Relaxed point defects in TiHf2O6 (Pbcn)

Each is one defect in a periodic cell, named by the atoms that it adds and removes. Nearby atoms may have rearranged, and its site needn't be the most stable one. Unless it was free, the lattice is the bulk crystal's, which may come from another functional.

O in place of one Ti atom (Hf32O97Ti15, charge +1, atomic moments summing to 0.8 μB), loosely relaxed in r2SCAN:
144
Lattice="0 -11.1933 0 0 -5.5966 10.1924 -14.4359 0 0" pbc="T T T"
O -10.652 -6.103 0.223
O -1.166 -0.573 0.158
O -11.018 -8.924 0.344
O -6.136 -8.944 0.328
O -1.044 -6.154 0.315
O -10.966 -3.326 0.264
O -6.149 -3.342 0.329
O -10.681 -0.546 0.275
O -1.237 -3.421 0.541
O -0.928 -8.89 0.622
O -5.943 -6.233 0.552
O -5.959 -0.62 0.55
Hf -12.089 -7.154 1.042
Hf -9.565 -4.482 1.149
Hf -12.161 -1.667 1.12
Hf -9.567 -10.108 1.16
O -0.011 -9.655 1.286
Ti -7.217 -7.42 1.273
Ti -0.001 -4.647 1.273
Ti -7.218 -1.823 1.273
Hf -4.869 -10.107 1.39
Hf -4.871 -4.481 1.397
Hf -2.271 -1.657 1.426
Hf -2.346 -7.156 1.503
O -13.513 -8.896 1.927
O -8.482 -11.814 1.996
O -8.495 -6.233 1.994
O -13.198 -3.427 2.006
O -8.301 -8.943 2.22
O -3.419 -8.924 2.206
O -13.396 -6.157 2.23
O -8.287 -3.345 2.218
O -3.762 -11.743 2.266
O -3.785 -6.104 2.321
O -3.472 -3.327 2.283
O -13.281 -11.782 2.377
O -10.683 -10.606 2.821
O -11.12 -7.822 2.76
O -1.17 -5.132 2.807
O -10.706 -5.046 2.782
O -10.979 -2.224 2.783
O -1.345 -10.942 2.918
O -6.155 -7.817 2.881
O -6.158 -2.221 2.878
O -5.955 -10.536 3.093
O -1.25 -7.808 3.108
O -5.98 -4.935 3.088
O -1.22 -2.232 3.114
Hf -9.583 -12.267 3.688
Hf -12.084 -9.483 3.714
Hf -9.634 -6.691 3.665
Hf -12.061 -3.829 3.69
Ti -14.348 -12.174 3.807
Ti -7.226 -9.34 3.826
Ti -7.248 -3.739 3.829
Hf -4.86 -12.263 3.918
Hf -2.423 -9.424 3.928
Ti -14.419 -6.538 3.853
Hf -2.366 -3.876 3.92
Hf -4.93 -6.621 3.957
O -8.476 -10.556 4.535
O -13.194 -7.777 4.53
O -8.498 -4.977 4.518
O -13.153 -13.387 4.616
O -8.269 -13.407 4.744
O -13.459 -10.576 4.714
O -8.295 -7.808 4.743
O -13.41 -5.002 4.703
O -3.481 -13.444 4.84
O -3.758 -10.636 4.824
O -3.522 -7.843 4.792
O -3.759 -5.037 4.845
O -10.7 -11.766 5.35
O -10.98 -9.005 5.305
O -10.709 -6.192 5.349
O -6.171 -8.988 5.448
O -1.08 -6.187 5.434
O -10.93 -3.378 5.361
O -6.166 -3.395 5.447
O -1.032 -11.809 5.508
O -5.949 -11.861 5.635
O -1.303 -9.065 5.628
O -5.976 -6.234 5.671
O -1.276 -3.481 5.651
Hf -9.563 -10.154 6.24
Hf -9.558 -4.579 6.244
Hf -12.041 -12.959 6.286
Hf -12.097 -7.374 6.269
Ti -7.194 -13.072 6.365
Ti -0.04 -10.261 6.371
Ti -7.239 -7.475 6.372
Ti -14.402 -4.662 6.368
Hf -2.337 -12.972 6.475
Hf -4.879 -10.176 6.495
Hf -2.393 -7.36 6.455
Hf -4.87 -4.554 6.503
O -13.131 -14.666 7.111
O -8.46 -11.831 7.069
O -13.158 -9.082 7.085
O -8.488 -6.264 7.105
O -13.413 -6.22 7.235
O -8.267 -14.583 7.293
O -13.359 -11.787 7.305
O -8.27 -8.991 7.295
O -3.453 -14.606 7.44
O -3.73 -11.791 7.389
O -3.505 -8.976 7.377
O -3.737 -6.17 7.391
O -10.914 -13.439 7.947
O -10.677 -10.636 7.894
O -10.959 -7.847 7.904
O -10.679 -5.039 7.913
O -6.141 -13.407 7.997
O -1.026 -10.598 8.035
O -6.167 -7.811 7.994
O -0.982 -4.976 8.017
O -1.287 -7.792 8.123
O -1.241 -13.375 8.214
O -5.938 -10.572 8.221
O -5.961 -4.959 8.204
Hf -12.011 -15.022 8.813
Hf -9.504 -12.221 8.781
Hf -12.071 -9.477 8.816
Hf -9.576 -6.667 8.82
Ti -7.211 -14.938 8.915
Ti -0.016 -12.136 8.889
Ti -7.189 -9.337 8.91
Ti -0.087 -6.579 8.929
Hf -2.349 -15.085 9.034
Hf -2.376 -9.424 9.049
Hf -4.802 -12.289 9.075
Hf -4.856 -6.67 9.053
O -8.482 -16.135 9.648
O -13.186 -13.408 9.632
O -13.222 -7.833 9.627
O -8.455 -10.534 9.651
O -13.095 -16.54 9.813
O -3.756 -16.203 9.92
O -8.282 -13.415 9.86
O -13.266 -10.73 9.931
O -8.282 -7.819 9.863
O -3.318 -13.419 9.981
O -3.732 -10.643 9.955
O -3.457 -7.818 9.956

Hf in place of one O atom (Hf33O95Ti16, charge +2, atomic moments summing to 1.8 μB), loosely relaxed in r2SCAN:
144
Lattice="0 -11.1933 0 0 -5.5966 10.1924 -14.4359 0 0" pbc="T T T"
O -10.642 -0.581 0.233
O -10.968 -8.982 0.296
O -6.145 -8.968 0.301
O -10.734 -6.188 0.323
O -10.988 -3.388 0.273
O -1.061 -0.591 0.333
O -1.054 -6.171 0.375
O -6.186 -3.42 0.356
O -1.285 -3.404 0.523
O -5.923 -0.705 0.516
O -1.254 -9.064 0.58
O -5.974 -6.262 0.57
Hf -9.48 -10.128 1.043
Hf -12.064 -1.723 1.115
Ti -14.421 -10.357 1.154
Hf -12.064 -7.396 1.245
Ti 0.001 -4.583 1.239
Hf -9.609 -4.539 1.185
Hf -4.947 -10.207 1.316
Ti -7.233 -7.459 1.295
Hf -2.395 -7.317 1.344
Ti -7.208 -1.891 1.268
Hf -4.854 -4.541 1.376
Hf -2.426 -1.717 1.365
O -8.415 -11.846 1.98
O -8.496 -6.254 2.009
O -13.17 -3.417 2.013
O -13.418 -11.803 2.183
O -8.239 -9.021 2.193
O -3.627 -8.907 2.163
O -13.372 -6.164 2.177
O -8.304 -3.37 2.227
O -13.157 -9.135 2.258
O -3.746 -6.131 2.264
O -3.54 -3.285 2.284
O -3.648 -11.614 2.44
O -10.584 -10.726 2.662
O -10.706 -5.045 2.846
O -10.937 -2.232 2.777
O -10.876 -7.925 2.877
O -6.19 -7.809 2.903
O -1.091 -4.877 2.852
O -6.17 -2.23 2.883
O -1.058 -10.49 2.99
O -5.945 -10.561 3.102
O -1.359 -7.722 3.061
O -5.971 -4.946 3.079
O -1.328 -2.087 3.062
Hf -9.516 -12.284 3.651
Hf -9.548 -6.624 3.748
Hf -12.04 -3.783 3.707
Ti -14.431 -12.18 3.822
Hf -11.622 -9.604 3.833
Hf -2.791 -9.608 3.806
Ti -7.217 -9.355 3.825
Ti -14.431 -6.209 3.821
Ti -7.221 -3.75 3.821
Hf -14.431 -8.94 3.907
Hf -4.895 -6.619 3.899
Hf -2.389 -3.773 3.939
Hf -4.92 -12.298 3.994
O -8.495 -10.559 4.547
O -13.12 -13.255 4.574
O -13.043 -7.706 4.601
O -8.471 -4.949 4.563
O -8.247 -7.805 4.741
O -8.274 -13.42 4.761
O -3.576 -7.912 4.758
O -3.73 -5.042 4.797
O -13.351 -4.864 4.802
O -3.49 -13.419 4.882
O -3.848 -10.729 4.968
O -10.834 -11.569 5.178
O -1.358 -9.108 5.429
O -10.694 -6.122 5.38
O -6.133 -3.364 5.416
O -10.904 -3.273 5.365
O -0.964 -11.832 5.469
O -6.197 -9.018 5.458
O -10.799 -8.894 5.477
O -1.045 -6.173 5.484
O -5.946 -6.246 5.64
O -1.271 -3.425 5.648
O -6.026 -11.845 5.665
Hf -12.023 -12.887 6.28
Hf -9.486 -10.195 6.334
Hf -12.023 -7.313 6.334
Hf -9.585 -4.535 6.268
Ti -7.23 -13.085 6.375
Ti -7.204 -7.453 6.352
Hf -2.385 -7.403 6.386
Ti -0.008 -4.587 6.414
Hf -2.349 -12.897 6.54
Ti -14.4 -10.38 6.465
Hf -4.82 -4.533 6.455
Hf -4.951 -10.14 6.592
O -13.156 -14.589 7.117
O -8.524 -11.901 7.118
O -13.141 -9.047 7.066
O -8.468 -6.258 7.071
O -8.251 -14.612 7.29
O -8.289 -8.964 7.345
O -13.368 -6.157 7.305
O -3.707 -6.182 7.319
O -3.449 -14.568 7.378
O -13.316 -11.79 7.383
O -3.799 -11.78 7.408
O -3.49 -8.973 7.359
O -10.931 -13.453 7.93
O -10.707 -10.693 7.903
O -10.694 -5.053 7.915
O -6.169 -13.441 7.982
O -1.155 -10.711 8.013
O -10.956 -7.858 7.974
O -6.13 -7.888 7.968
O -1.009 -4.995 8.035
O -1.261 -7.779 8.1
O -1.241 -13.38 8.215
O -6.022 -10.612 8.249
O -5.91 -4.973 8.169
Hf -12.059 -15.039 8.805
Hf -12.085 -9.486 8.783
Hf -9.536 -6.692 8.784
Ti -0.006 -6.597 8.849
Ti -7.18 -14.957 8.874
Hf -9.587 -12.279 8.882
Hf -2.356 -15.068 9.048
Ti -0.012 -12.169 8.98
Hf -2.374 -9.472 9.017
Ti -7.247 -9.361 8.963
Hf -4.84 -6.682 8.953
Hf -4.889 -12.293 9.06
O -8.409 -16.212 9.586
O -13.187 -7.76 9.628
O -13.179 -13.375 9.747
O -8.517 -10.58 9.668
O -13.433 -10.575 9.822
O -13.319 -16.256 9.854
O -3.71 -16.294 9.941
O -8.325 -13.503 9.884
O -3.462 -13.448 9.882
O -3.749 -10.656 9.923
O -8.277 -7.856 9.864
O -3.506 -7.859 9.907

Hf in place of one O atom (Hf33O95Ti16, charge +4), loosely relaxed in r2SCAN:
144
Lattice="0 -11.1933 0 0 -5.5966 10.1924 -14.4359 0 0" pbc="T T T"
O -10.638 -0.57 0.201
O -10.968 -8.968 0.296
O -6.126 -8.959 0.295
O -10.742 -6.181 0.317
O -10.984 -3.378 0.264
O -1.052 -0.602 0.344
O -1.043 -6.172 0.374
O -6.184 -3.422 0.355
O -1.285 -3.401 0.525
O -5.902 -0.703 0.529
O -1.23 -9.069 0.589
O -5.976 -6.261 0.589
Hf -9.459 -10.122 1.017
Ti -14.415 -10.399 1.119
Hf -12.044 -1.695 1.104
Ti -14.395 -4.547 1.181
Hf -9.597 -4.535 1.184
Hf -4.947 -10.194 1.332
Ti -7.236 -7.465 1.302
Hf -12.037 -7.388 1.267
Ti -7.197 -1.894 1.263
Hf -2.39 -7.326 1.365
Hf -4.873 -4.551 1.391
Hf -2.444 -1.702 1.383
O -8.393 -11.835 1.966
O -8.5 -6.259 2.006
O -13.163 -3.409 2.001
O -13.416 -11.8 2.188
O -8.238 -9.02 2.198
O -3.579 -8.92 2.188
O -13.38 -6.139 2.2
O -8.306 -3.365 2.234
O -13.142 -9.156 2.253
O -3.724 -6.133 2.28
O -3.544 -3.276 2.286
O -3.625 -11.588 2.506
O -10.575 -10.752 2.618
O -10.711 -5.056 2.833
O -10.925 -2.234 2.762
O -10.888 -7.95 2.896
O -6.178 -7.827 2.902
O -1.065 -4.853 2.884
O -6.166 -2.245 2.878
O -1.05 -10.489 2.99
O -5.938 -10.571 3.114
O -1.249 -7.617 3.075
O -5.965 -4.969 3.097
O -1.33 -2.085 3.069
Hf -9.479 -12.284 3.628
Hf -9.547 -6.638 3.746
Hf -11.992 -3.757 3.685
Ti -0.007 -12.19 3.835
Hf -11.615 -9.68 3.813
Hf -2.806 -9.71 3.829
Ti -7.216 -9.359 3.827
Hf 0.001 -8.922 3.836
Ti -0.001 -6.038 3.821
Ti -7.218 -3.763 3.822
Hf -4.881 -6.648 3.907
Hf -4.962 -12.306 4.027
Hf -2.438 -3.749 3.959
O -8.505 -10.564 4.543
O -13.121 -13.254 4.576
O -13.157 -7.633 4.579
O -8.472 -4.963 4.556
O -3.534 -7.955 4.747
O -8.255 -7.821 4.747
O -8.278 -13.433 4.767
O -3.719 -5.063 4.811
O -13.366 -4.852 4.763
O -3.507 -13.433 4.901
O -3.855 -10.771 5.027
O -10.854 -11.552 5.129
O -1.284 -9.15 5.419
O -10.715 -6.117 5.364
O -6.122 -3.353 5.408
O -10.9 -3.263 5.361
O -0.983 -11.82 5.476
O -6.192 -9.015 5.453
O -10.85 -8.903 5.463
O -1.042 -6.15 5.45
O -5.934 -6.255 5.643
O -6.051 -11.831 5.682
O -1.273 -3.418 5.651
Hf -12.003 -12.883 6.264
Hf -9.492 -10.179 6.326
Ti -7.2 -7.457 6.347
Hf -12.041 -7.312 6.29
Hf -9.568 -4.54 6.259
Ti -7.246 -13.085 6.382
Hf -2.394 -7.396 6.377
Ti -0.011 -10.383 6.546
Ti -0.043 -4.557 6.468
Hf -4.826 -4.53 6.457
Hf -2.379 -12.886 6.56
Hf -4.976 -10.135 6.623
O -13.16 -14.586 7.118
O -8.547 -11.896 7.11
O -13.193 -9.064 7.055
O -8.465 -6.255 7.057
O -8.254 -14.61 7.294
O -13.369 -11.77 7.302
O -3.474 -8.972 7.349
O -13.386 -6.164 7.286
O -3.693 -6.185 7.327
O -3.447 -14.57 7.391
O -3.806 -11.775 7.444
O -8.306 -8.953 7.353
O -10.944 -13.445 7.93
O -10.738 -10.705 7.873
O -10.98 -7.85 7.941
O -10.687 -5.053 7.9
O -6.17 -13.45 7.98
O -1.174 -10.702 7.985
O -6.112 -7.919 7.957
O -1.254 -7.788 8.082
O -1.01 -4.988 8.051
O -1.236 -13.372 8.22
O -5.898 -4.984 8.171
O -6.037 -10.631 8.272
Hf -12.026 -15.039 8.792
Hf -12.056 -9.463 8.776
Hf -9.527 -6.704 8.765
Ti -0.004 -6.623 8.825
Ti -7.172 -14.96 8.872
Hf -9.581 -12.283 8.884
Ti -0.009 -12.212 9.02
Hf -2.415 -9.458 9.04
Ti -7.254 -9.363 8.966
Hf -4.85 -6.682 8.953
Hf -2.374 -15.067 9.07
Hf -4.906 -12.309 9.078
O -8.393 -16.231 9.568
O -13.185 -7.753 9.626
O -8.529 -10.589 9.663
O -13.173 -13.362 9.757
O -13.441 -10.563 9.783
O -13.313 -16.242 9.857
O -8.336 -13.529 9.894
O -3.449 -13.45 9.904
O -3.754 -10.659 9.94
O -8.278 -7.862 9.865
O -3.5 -7.859 9.908
O -3.692 -16.311 9.976

Hf in place of one O atom (Hf33O95Ti16, charge +6), loosely relaxed in r2SCAN:
144
Lattice="0 -11.1933 0 0 -5.5966 10.1924 -14.4359 0 0" pbc="T T T"
O -10.594 -5.943 0.026
O -10.945 -3.32 0.222
O -1.153 -0.87 0.264
O -10.728 -0.498 0.265
O -6.192 -8.985 0.365
O -10.916 -8.816 0.408
O -1.078 -6.394 0.433
O -6.169 -3.365 0.356
O -1.25 -9.249 0.518
O -1.329 -3.573 0.501
O -5.964 -0.648 0.546
O -5.947 -6.242 0.559
Hf -9.458 -4.441 1.04
Hf -12.015 -1.775 1.133
Ti -0.197 -10.868 1.164
Hf -9.534 -10.132 1.181
Hf -0.038 -7.831 1.174
Ti -7.233 -7.444 1.278
Hf -2.868 -7.146 1.328
Hf -11.567 -7.008 1.282
Ti -0.013 -4.561 1.281
Ti -7.215 -1.837 1.293
Hf -4.902 -10.174 1.362
Hf -2.518 -1.926 1.438
Hf -4.992 -4.538 1.491
O -8.475 -11.819 2.009
O -8.547 -6.237 1.966
O -13.151 -3.506 2.031
O -13.398 -11.871 2.196
O -8.273 -8.956 2.224
O -3.547 -8.878 2.217
O -13.344 -6.455 2.169
O -3.729 -11.764 2.277
O -8.291 -3.34 2.253
O -3.516 -3.424 2.362
O -3.892 -6.06 2.499
O -10.829 -5.212 2.568
O -10.726 -10.664 2.771
O -1.247 -7.709 2.849
O -10.925 -2.307 2.804
O -1.008 -10.58 2.872
O -10.924 -7.921 2.95
O -6.198 -7.791 2.892
O -0.974 -5.022 2.916
O -6.127 -2.256 2.868
O -5.939 -10.551 3.109
O -1.267 -2.181 3.082
O -6.072 -4.985 3.154
Hf -9.558 -12.251 3.693
Hf -11.986 -3.888 3.713
Hf -2.403 -9.43 3.846
Ti -7.194 -9.33 3.8
Hf -9.495 -6.615 3.772
Ti -7.259 -3.713 3.84
Hf -4.844 -12.279 3.934
Ti -0.018 -12.234 3.892
Hf -11.819 -9.554 4.013
Ti -14.409 -6.461 4.003
Hf -2.368 -3.933 4.023
Hf -5.009 -6.689 4.097
O -8.464 -10.538 4.513
O -13.149 -7.818 4.527
O -13.152 -13.391 4.579
O -8.545 -4.913 4.567
O -13.397 -10.594 4.699
O -8.269 -13.376 4.765
O -3.438 -13.437 4.836
O -3.691 -10.642 4.799
O -8.285 -7.817 4.805
O -3.472 -7.837 4.782
O -13.351 -5.045 4.763
O -3.772 -5.061 4.915
O -10.784 -11.609 5.257
O -10.746 -6.062 5.311
O -6.091 -8.845 5.397
O -1.092 -6.164 5.436
O -10.918 -3.303 5.366
O -6.154 -3.328 5.424
O -1.001 -11.789 5.474
O -1.264 -9.007 5.531
O -10.843 -8.875 5.512
O -5.907 -11.812 5.65
O -6.038 -6.146 5.747
O -1.231 -3.443 5.673
Hf -11.997 -12.933 6.243
Ti -14.432 -10.144 6.244
Ti -7.163 -13.065 6.337
Hf -9.423 -10.125 6.281
Hf -12.04 -7.276 6.273
Hf -9.582 -4.513 6.339
Hf -4.866 -10.112 6.401
Ti -7.263 -7.412 6.429
Hf -2.367 -12.901 6.502
Hf -2.441 -7.33 6.462
Ti -14.417 -4.567 6.474
Hf -4.897 -4.486 6.525
O -8.404 -11.784 7.034
O -13.168 -9.035 7.074
O -8.539 -6.207 7.123
O -13.163 -14.612 7.222
O -8.313 -14.484 7.34
O -3.455 -14.512 7.344
O -13.304 -11.737 7.28
O -8.257 -8.911 7.346
O -3.515 -8.922 7.341
O -13.412 -6.192 7.267
O -3.726 -6.115 7.41
O -3.655 -11.648 7.458
O -10.644 -10.633 7.824
O -10.955 -13.424 7.948
O -11.006 -7.8 7.944
O -6.128 -13.442 7.955
O -1.053 -10.607 7.975
O -6.182 -7.771 8.016
O -10.747 -5.016 7.954
O -1.03 -5.048 8.026
O -1.282 -7.849 8.12
O -1.215 -13.327 8.219
O -5.885 -10.497 8.181
O -5.958 -4.94 8.234
Hf -9.452 -12.267 8.693
Ti -14.421 -11.967 8.695
Hf -12.029 -9.502 8.76
Hf -9.589 -6.671 8.849
Ti -0.007 -6.713 8.758
Hf -12.019 -14.998 8.929
Ti -7.224 -14.945 8.949
Ti -7.157 -9.302 8.93
Hf -2.418 -15.081 8.974
Hf -4.934 -12.209 8.975
Hf -2.508 -9.542 8.993
Hf -4.861 -6.645 9.031
O -8.49 -16.157 9.647
O -8.365 -10.57 9.601
O -13.19 -7.758 9.651
O -3.582 -13.497 9.843
O -13.446 -10.602 9.835
O -3.719 -16.27 9.939
O -8.273 -13.413 9.861
O -13.082 -13.273 9.948
O -3.555 -7.969 9.916
O -8.342 -7.885 9.928
O -13.39 -16.134 9.999
O -3.633 -10.827 10.165

Hf in place of one O atom (Hf33O95Ti16, charge +3, atomic moments summing to 0.9 μB), loosely relaxed in r2SCAN:
144
Lattice="0 -11.1933 0 0 -5.5966 10.1924 -14.4359 0 0" pbc="T T T"
O -10.642 -0.578 0.22
O -10.966 -8.977 0.29
O -6.138 -8.96 0.295
O -10.738 -6.184 0.321
O -10.989 -3.385 0.272
O -1.057 -0.595 0.346
O -1.061 -6.173 0.356
O -6.186 -3.422 0.357
O -1.287 -3.399 0.524
O -5.918 -0.706 0.52
O -1.238 -9.067 0.582
O -5.978 -6.26 0.578
Hf -9.476 -10.127 1.036
Ti -14.419 -10.386 1.129
Hf -12.056 -1.713 1.118
Ti -14.431 -4.573 1.232
Hf -9.607 -4.538 1.19
Hf -4.956 -10.205 1.316
Ti -7.234 -7.462 1.299
Hf -12.044 -7.395 1.258
Hf -2.408 -7.318 1.342
Ti -7.207 -1.893 1.268
Hf -4.868 -4.545 1.391
Hf -2.437 -1.712 1.378
O -8.411 -11.845 1.979
O -8.499 -6.255 2.007
O -13.166 -3.419 2.006
O -13.423 -11.801 2.184
O -13.151 -9.151 2.249
O -8.236 -9.024 2.194
O -3.625 -8.91 2.167
O -13.383 -6.172 2.168
O -8.301 -3.371 2.228
O -3.746 -6.134 2.269
O -3.538 -3.281 2.285
O -3.634 -11.594 2.467
O -10.587 -10.732 2.647
O -10.713 -5.054 2.843
O -1.087 -4.868 2.844
O -10.933 -2.234 2.775
O -10.873 -7.941 2.885
O -6.187 -7.816 2.905
O -6.165 -2.237 2.882
O -1.052 -10.489 2.987
O -5.944 -10.566 3.105
O -1.376 -7.704 3.065
O -5.968 -4.959 3.095
O -1.328 -2.083 3.07
Hf -9.509 -12.28 3.647
Hf -9.544 -6.631 3.747
Hf -12.034 -3.78 3.703
Ti -0.008 -12.178 3.832
Hf -11.61 -9.63 3.846
Hf -2.788 -9.648 3.791
Ti -7.217 -9.359 3.826
Hf -14.432 -8.897 3.838
Ti -14.43 -6.183 3.822
Ti -7.217 -3.753 3.822
Hf -4.883 -6.64 3.908
Hf -2.393 -3.779 3.943
Hf -4.93 -12.3 4.006
O -13.123 -13.244 4.576
O -8.502 -10.56 4.55
O -13.045 -7.705 4.597
O -8.47 -4.953 4.558
O -8.246 -7.81 4.744
O -8.277 -13.423 4.764
O -3.547 -7.941 4.762
O -3.719 -5.059 4.802
O -13.349 -4.855 4.802
O -3.497 -13.431 4.884
O -3.84 -10.74 4.985
O -10.856 -11.548 5.156
O -1.263 -9.14 5.438
O -10.695 -6.115 5.374
O -6.131 -3.361 5.417
O -10.901 -3.262 5.363
O -0.97 -11.818 5.481
O -6.195 -9.019 5.457
O -10.805 -8.889 5.484
O -1.039 -6.173 5.483
O -5.935 -6.252 5.643
O -1.27 -3.423 5.649
O -6.031 -11.84 5.67
Hf -12.01 -12.889 6.271
Hf -9.486 -10.188 6.34
Hf -12.019 -7.302 6.317
Hf -9.573 -4.532 6.259
Ti -7.234 -13.083 6.376
Ti -7.2 -7.455 6.351
Hf -2.385 -7.394 6.387
Ti -0.007 -4.577 6.418
Hf -4.818 -4.533 6.449
Hf -2.365 -12.903 6.54
Ti -0.018 -10.37 6.543
Hf -4.953 -10.138 6.599
O -13.155 -14.579 7.121
O -8.534 -11.898 7.118
O -13.184 -9.064 7.058
O -8.464 -6.253 7.065
O -8.254 -14.607 7.293
O -13.364 -11.762 7.306
O -13.365 -6.159 7.308
O -3.696 -6.183 7.324
O -3.445 -14.572 7.381
O -3.8 -11.78 7.42
O -8.297 -8.954 7.353
O -3.476 -8.975 7.354
O -10.939 -13.448 7.933
O -10.732 -10.7 7.891
O -10.688 -5.054 7.904
O -6.172 -13.442 7.981
O -1.174 -10.692 7.984
O -10.968 -7.857 7.964
O -6.121 -7.898 7.965
O -1.002 -4.994 8.044
O -1.254 -7.785 8.096
O -1.238 -13.366 8.215
O -5.905 -4.974 8.167
O -6.026 -10.616 8.254
Hf -12.038 -15.042 8.792
Hf -12.076 -9.471 8.79
Hf -9.53 -6.698 8.775
Ti -0.007 -6.605 8.832
Ti -7.179 -14.957 8.872
Hf -9.583 -12.279 8.886
Ti -0.004 -12.197 9.014
Hf -2.406 -9.454 9.042
Ti -7.246 -9.361 8.967
Hf -4.848 -6.676 8.952
Hf -2.358 -15.071 9.054
Hf -4.899 -12.297 9.066
O -8.404 -16.219 9.58
O -13.185 -7.75 9.629
O -13.173 -13.364 9.745
O -8.525 -10.58 9.666
O -13.449 -10.571 9.791
O -13.318 -16.235 9.863
O -8.33 -13.511 9.888
O -3.461 -13.452 9.882
O -3.755 -10.655 9.934
O -8.276 -7.856 9.865
O -3.505 -7.856 9.906
O -3.702 -16.299 9.954

Hf in place of one O atom (Hf33O95Ti16, charge +1, atomic moments summing to 0.9 μB), loosely relaxed in r2SCAN:
144
Lattice="0 -11.1933 0 0 -5.5966 10.1924 -14.4359 0 0" pbc="T T T"
O -10.639 -0.588 0.247
O -10.963 -8.985 0.301
O -6.152 -8.973 0.308
O -10.726 -6.189 0.324
O -10.99 -3.385 0.279
O -1.105 -0.603 0.268
O -1.047 -6.173 0.385
O -6.184 -3.421 0.352
O -1.281 -3.414 0.521
O -5.938 -0.705 0.511
O -1.293 -9.044 0.573
O -5.969 -6.264 0.562
Hf -9.484 -10.14 1.05
Hf -12.084 -1.715 1.11
Ti -0.011 -10.353 1.187
Hf -12.077 -7.397 1.238
Ti -14.433 -4.591 1.246
Hf -9.608 -4.537 1.177
Hf -4.945 -10.212 1.319
Ti -7.23 -7.459 1.291
Hf -2.39 -7.33 1.327
Ti -7.214 -1.893 1.267
Hf -4.846 -4.544 1.366
Hf -2.407 -1.714 1.354
O -8.418 -11.851 1.985
O -8.485 -6.247 2.008
O -13.174 -3.413 2.015
O -13.414 -11.803 2.203
O -8.24 -9.021 2.19
O -3.636 -8.907 2.168
O -13.365 -6.155 2.19
O -8.302 -3.375 2.225
O -13.102 -9.087 2.27
O -3.747 -6.135 2.258
O -3.531 -3.299 2.277
O -3.686 -11.655 2.394
O -10.581 -10.718 2.681
O -10.697 -5.03 2.848
O -10.948 -2.223 2.778
O -10.852 -7.883 2.87
O -6.193 -7.802 2.907
O -1.083 -4.89 2.859
O -6.173 -2.227 2.885
O -1.121 -10.51 3.033
O -5.952 -10.559 3.102
O -1.355 -7.718 3.059
O -5.971 -4.938 3.073
O -1.333 -2.097 3.062
Hf -9.527 -12.283 3.663
Hf -12.044 -3.784 3.705
Ti -14.43 -12.188 3.825
Hf -2.785 -9.553 3.828
Hf -11.604 -9.54 3.802
Ti -7.218 -9.352 3.824
Hf -9.53 -6.595 3.755
Ti -14.43 -6.235 3.825
Ti -7.218 -3.741 3.822
Hf -14.434 -8.983 3.868
Hf -4.897 -6.604 3.895
Hf -2.385 -3.775 3.933
Hf -4.911 -12.293 3.98
O -8.491 -10.556 4.549
O -13.124 -13.267 4.58
O -13.061 -7.707 4.61
O -8.469 -4.935 4.575
O -8.245 -7.8 4.74
O -8.27 -13.414 4.758
O -3.578 -7.878 4.778
O -3.735 -5.03 4.795
O -13.357 -4.872 4.79
O -3.488 -13.415 4.873
O -3.846 -10.719 4.947
O -10.797 -11.613 5.221
O -1.349 -9.073 5.437
O -10.695 -6.125 5.383
O -6.134 -3.369 5.42
O -10.91 -3.285 5.365
O -0.959 -11.839 5.49
O -6.196 -9.016 5.46
O -10.798 -8.897 5.482
O -1.052 -6.161 5.47
O -5.953 -6.244 5.637
O -1.267 -3.423 5.642
O -6.019 -11.849 5.66
Hf -12.032 -12.896 6.292
Hf -9.491 -10.203 6.333
Hf -12.033 -7.317 6.34
Hf -9.595 -4.535 6.282
Ti -7.224 -13.085 6.374
Ti -14.388 -10.387 6.446
Ti -7.205 -7.452 6.356
Hf -2.363 -7.393 6.403
Ti -0.005 -4.595 6.406
Hf -2.346 -12.913 6.538
Hf -4.819 -4.535 6.46
Hf -4.944 -10.146 6.58
O -13.158 -14.597 7.121
O -8.513 -11.901 7.123
O -13.127 -9.054 7.065
O -8.473 -6.259 7.077
O -8.252 -14.611 7.291
O -8.286 -8.968 7.338
O -13.38 -6.166 7.282
O -3.714 -6.182 7.321
O -3.449 -14.57 7.376
O -13.299 -11.791 7.413
O -3.792 -11.779 7.395
O -3.488 -8.976 7.351
O -10.925 -13.457 7.93
O -10.7 -10.687 7.915
O -10.698 -5.056 7.924
O -6.165 -13.441 7.982
O -1.14 -10.717 8.033
O -10.955 -7.858 7.978
O -6.139 -7.878 7.972
O -1.02 -4.999 8.013
O -1.257 -7.787 8.101
O -1.24 -13.389 8.212
O -6.017 -10.604 8.24
O -5.921 -4.97 8.166
Hf -12.083 -15.056 8.825
Hf -12.093 -9.489 8.79
Hf -9.544 -6.692 8.788
Ti -7.181 -14.955 8.878
Hf -9.591 -12.28 8.877
Ti -14.434 -6.58 8.873
Ti -0.015 -12.165 8.97
Hf -2.361 -9.462 9.006
Ti -7.245 -9.36 8.956
Hf -4.839 -6.68 8.961
Hf -2.344 -15.08 9.055
Hf -4.884 -12.287 9.05
O -8.414 -16.208 9.588
O -13.19 -7.789 9.628
O -13.181 -13.385 9.748
O -8.51 -10.577 9.667
O -13.298 -16.305 9.816
O -13.418 -10.59 9.84
O -3.734 -16.281 9.925
O -8.316 -13.492 9.878
O -3.472 -13.444 9.87
O -3.744 -10.651 9.91
O -8.283 -7.858 9.864
O -3.512 -7.859 9.907
